Crystal record: Fr2CsK3I6 (C2/m)

This crystal was modelled from FrKBr2 (R-3m; itself a constructed crystal) by replacing 33.3% of the Fr by Cs in an ordered pattern, then replacing Br by I.

Structure relaxed by r2SCAN in our DFT code. Also run on that structure: the hybrid HSE06 (our DFT code). Relaxed separately: PBEsol (our DFT code).

Computing times, on virtual CPUs of a shared AMD EPYC server
Method | k-points | One run
r2SCAN (our DFT code) | 4×4×3 | 1.7 min on 2 CPUs
PBEsol (our DFT code) | 4×4×3 | 70 s on 2 CPUs
r2SCAN+D4+SOC (our DFT code) | 4×4×3 | 2.6 min on 8 CPUs
TASK (VASP) | 4×4×3 | not given
HSE06 (our DFT code) | 2×2×2 | 75 s on 2 CPUs
HSEsol+SOC (our DFT code) | 2×2×2 | 3.7 min on 8 CPUs
HSE06+BSE (VASP) | 3×3×3 | not given
One run is the wall time to compute the 12-atom cell from scratch, at fixed geometry with those k-points, plus any analysis of its bands, orbitals and charges, which differs between methods. The time of a method with +BSE in its name includes its semilocal bands and screening, but not the run whose gap it borrows.

Spin-orbit coupling is left out of the properties listed below, though the crystal holds I. The formation energy's elemental references include the I2 molecule.

The crystal is monoclinic (C2/m). Its primitive cell in extended XYZ format, in Å:
12
Lattice="0.0004 -9.1034 0 -7.8844 4.552 0 2.6281 -1.5174 -8.7676" pbc="T T T"
K -2.628 1.517 -4.384
K -0.005 -3.043 -4.384
K -5.251 -3.026 -4.384
I -5.285 3.051 -2.446
I -2.6 -1.501 -2.451
I 0 -6.101 -2.451
I -5.256 0.032 -6.317
I -2.656 -4.568 -6.317
I 0.029 -0.017 -6.321
Cs 0 0 0
Fr -5.255 0.001 0
Fr -2.628 -4.553 0

Band gap (eV): r2SCAN gives 4.26, HSE06 gives 4.66, PBEsol gives 3.65
Formation energy (eV/atom): r2SCAN gives −1.828, PBEsol gives −1.630
Volume per atom (Å³): r2SCAN gives 52.44, PBEsol gives 49.96
Mean static permittivity: r2SCAN gives 5.2, PBEsol gives 5.7
Bulk modulus (GPa): PBEsol gives 11
Harmonic-mean electron mass (m_e): r2SCAN gives 0.343, PBEsol gives 0.315

In r2SCAN the gap is direct; the valence edge is mainly I p. TASK in the program VASP disagrees on the band gap, giving 6.81 eV. Excitons were added by the Bethe-Salpeter equation (HSE06+BSE, in VASP), on PBEsol bands moved rigidly to the gap of HSE06. The equation's k-mesh and limited bands can put its refractive index 5% off, or 10% near the absorption edge. HSE06's gap is often 1 to 3 eV too narrow in a wide-gap crystal, and about 1 eV in a thin film, which puts the excitons too low by as much, and an index up to 15% too high. In HSE06+BSE, the mean refractive index at 589 nm is 1.92.

At 0 K, r2SCAN finds no imaginary vibration at the zone centre.